Relaxed structures: Mn2Rh3Ge

In Mn2Rh3Ge at 6 GPa, every Rh atom was replaced by Co, Pd or Ir. Each began in the structure of Mn2Rh3Ge, and the atoms and the lattice relaxed at 6 GPa within its symmetry.

Mn2Rh3Ge (P-3m1), at 6 GPa, spin-polarized, relaxed in r2SCAN (our DFT code):
{"group": "P-3m1", "cell": {"a": 4.227, "c": 5.195}, "sites": [["Ge", "1b", 0, 0, 0.5], ["Mn", "2d", "1/3", "2/3", 0.1614], ["Rh", "1a", 0, 0, 0], ["Rh", "2d", "1/3", "2/3", 0.6613]]}

Mn2Rh3Ge (P-3m1), at 6 GPa, spin-polarized, relaxed in MS-PBEl (VASP):
{"group": "P-3m1", "cell": {"a": 4.222, "c": 5.186}, "sites": [["Ge", "1b", 0, 0, 0.5], ["Mn", "2d", "1/3", "2/3", 0.1603], ["Rh", "1a", 0, 0, 0], ["Rh", "2d", "1/3", "2/3", 0.6613]]}

Mn2Rh3Ge (P-3m1), at 6 GPa, spin-polarized, relaxed in HSE06 (our DFT code):
{"group": "P-3m1", "cell": {"a": 4.243, "c": 5.211}, "sites": [["Ge", "1b", 0, 0, 0.5], ["Mn", "2d", "1/3", "2/3", 0.1602], ["Rh", "1a", 0, 0, 0], ["Rh", "2d", "1/3", "2/3", 0.6577]]}

Mn2Rh3Ge (P-3m1), at 6 GPa, spin-polarized, relaxed in LDA (SIESTA):
{"group": "P-3m1", "cell": {"a": 4.175, "c": 5.122}, "sites": [["Ge", "1b", 0, 0, 0.5], ["Mn", "2d", "1/3", "2/3", 0.1617], ["Rh", "1a", 0, 0, 0], ["Rh", "2d", "1/3", "2/3", 0.6648]]}

Mn2Co3Ge (P-3m1), at 6 GPa, spin-polarized, relaxed in r2SCAN (our DFT code):
{"group": "P-3m1", "cell": {"a": 3.979, "c": 4.892}, "sites": [["Co", "1a", 0, 0, 0], ["Co", "2d", "1/3", "2/3", 0.67], ["Ge", "1b", 0, 0, 0.5], ["Mn", "2d", "1/3", "2/3", 0.1683]]}

Mn2Co3Ge (P-3m1), at 6 GPa, spin-polarized, relaxed in PBEsol (our DFT code):
{"group": "P-3m1", "cell": {"a": 3.953, "c": 4.861}, "sites": [["Co", "1a", 0, 0, 0], ["Co", "2d", "1/3", "2/3", 0.6712], ["Ge", "1b", 0, 0, 0.5], ["Mn", "2d", "1/3", "2/3", 0.1676]]}

Mn2Co3Ge (P-3m1), at 6 GPa, spin-polarized, relaxed in rVV10 (VASP):
{"group": "P-3m1", "cell": {"a": 4.026, "c": 4.953}, "sites": [["Co", "1a", 0, 0, 0], ["Co", "2d", "1/3", "2/3", 0.6723], ["Ge", "1b", 0, 0, 0.5], ["Mn", "2d", "1/3", "2/3", 0.1675]]}

Mn2Co3Ge (P-3m1), at 6 GPa, spin-polarized, relaxed in MS-PBEl (VASP):
{"group": "P-3m1", "cell": {"a": 3.977, "c": 4.882}, "sites": [["Co", "1a", 0, 0, 0], ["Co", "2d", "1/3", "2/3", 0.6707], ["Ge", "1b", 0, 0, 0.5], ["Mn", "2d", "1/3", "2/3", 0.1679]]}

Mn2Pd3Ge (P-3m1), at 6 GPa, spin-polarized, relaxed in r2SCAN (our DFT code):
{"group": "P-3m1", "cell": {"a": 4.326, "c": 5.32}, "sites": [["Ge", "1b", 0, 0, 0.5], ["Mn", "2d", "1/3", "2/3", 0.166], ["Pd", "1a", 0, 0, 0], ["Pd", "2d", "1/3", "2/3", 0.665]]}

Mn2Pd3Ge (P-3m1), at 6 GPa, spin-polarized, relaxed in PBEsol (our DFT code):
{"group": "P-3m1", "cell": {"a": 4.276, "c": 5.273}, "sites": [["Ge", "1b", 0, 0, 0.5], ["Mn", "2d", "1/3", "2/3", 0.1653], ["Pd", "1a", 0, 0, 0], ["Pd", "2d", "1/3", "2/3", 0.6663]]}

Mn2Pd3Ge (P-3m1), at 6 GPa, spin-polarized, relaxed in rVV10 (VASP):
{"group": "P-3m1", "cell": {"a": 4.372, "c": 5.385}, "sites": [["Ge", "1b", 0, 0, 0.5], ["Mn", "2d", "1/3", "2/3", 0.1657], ["Pd", "1a", 0, 0, 0], ["Pd", "2d", "1/3", "2/3", 0.669]]}

Mn2Pd3Ge (P-3m1), at 6 GPa, spin-polarized, relaxed in MS-PBEl (VASP):
{"group": "P-3m1", "cell": {"a": 4.311, "c": 5.311}, "sites": [["Ge", "1b", 0, 0, 0.5], ["Mn", "2d", "1/3", "2/3", 0.1661], ["Pd", "1a", 0, 0, 0], ["Pd", "2d", "1/3", "2/3", 0.6639]]}

Mn2Pd3Ge (P-3m1), at 6 GPa, spin-polarized, relaxed in HSE06 (our DFT code):
{"group": "P-3m1", "cell": {"a": 4.355, "c": 5.339}, "sites": [["Ge", "1b", 0, 0, 0.5], ["Mn", "2d", "1/3", "2/3", 0.1662], ["Pd", "1a", 0, 0, 0], ["Pd", "2d", "1/3", "2/3", 0.6618]]}

Mn2Ir3Ge (P-3m1), at 6 GPa, spin-polarized, relaxed in r2SCAN (our DFT code):
{"group": "P-3m1", "cell": {"a": 4.254, "c": 5.227}, "sites": [["Ge", "1b", 0, 0, 0.5], ["Ir", "1a", 0, 0, 0], ["Ir", "2d", "1/3", "2/3", 0.6623], ["Mn", "2d", "1/3", "2/3", 0.1601]]}

Mn2Ir3Ge (P-3m1), at 6 GPa, spin-polarized, relaxed in PBEsol (our DFT code):
{"group": "P-3m1", "cell": {"a": 4.228, "c": 5.194}, "sites": [["Ge", "1b", 0, 0, 0.5], ["Ir", "1a", 0, 0, 0], ["Ir", "2d", "1/3", "2/3", 0.6639], ["Mn", "2d", "1/3", "2/3", 0.1601]]}

Mn2Ir3Ge (P-3m1), at 6 GPa, spin-polarized, relaxed in rVV10 (VASP):
{"group": "P-3m1", "cell": {"a": 4.316, "c": 5.308}, "sites": [["Ge", "1b", 0, 0, 0.5], ["Ir", "1a", 0, 0, 0], ["Ir", "2d", "1/3", "2/3", 0.6653], ["Mn", "2d", "1/3", "2/3", 0.1605]]}

Mn2Ir3Ge (P-3m1), at 6 GPa, spin-polarized, relaxed in MS-PBEl (VASP):
{"group": "P-3m1", "cell": {"a": 4.237, "c": 5.207}, "sites": [["Ge", "1b", 0, 0, 0.5], ["Ir", "1a", 0, 0, 0], ["Ir", "2d", "1/3", "2/3", 0.6622], ["Mn", "2d", "1/3", "2/3", 0.1593]]}

Mn2Ir3Ge (P-3m1), at 6 GPa, spin-polarized, relaxed in HSE06 (our DFT code):
{"group": "P-3m1", "cell": {"a": 4.257, "c": 5.248}, "sites": [["Ge", "1b", 0, 0, 0.5], ["Ir", "1a", 0, 0, 0], ["Ir", "2d", "1/3", "2/3", 0.6598], ["Mn", "2d", "1/3", "2/3", 0.1596]]}

Mn2Ir3Ge (P-3m1), at 6 GPa, spin-polarized, relaxed in LDA (SIESTA):
{"group": "P-3m1", "cell": {"a": 4.205, "c": 5.168}, "sites": [["Ge", "1b", 0, 0, 0.5], ["Ir", "1a", 0, 0, 0], ["Ir", "2d", "1/3", "2/3", 0.6648], ["Mn", "2d", "1/3", "2/3", 0.1594]]}
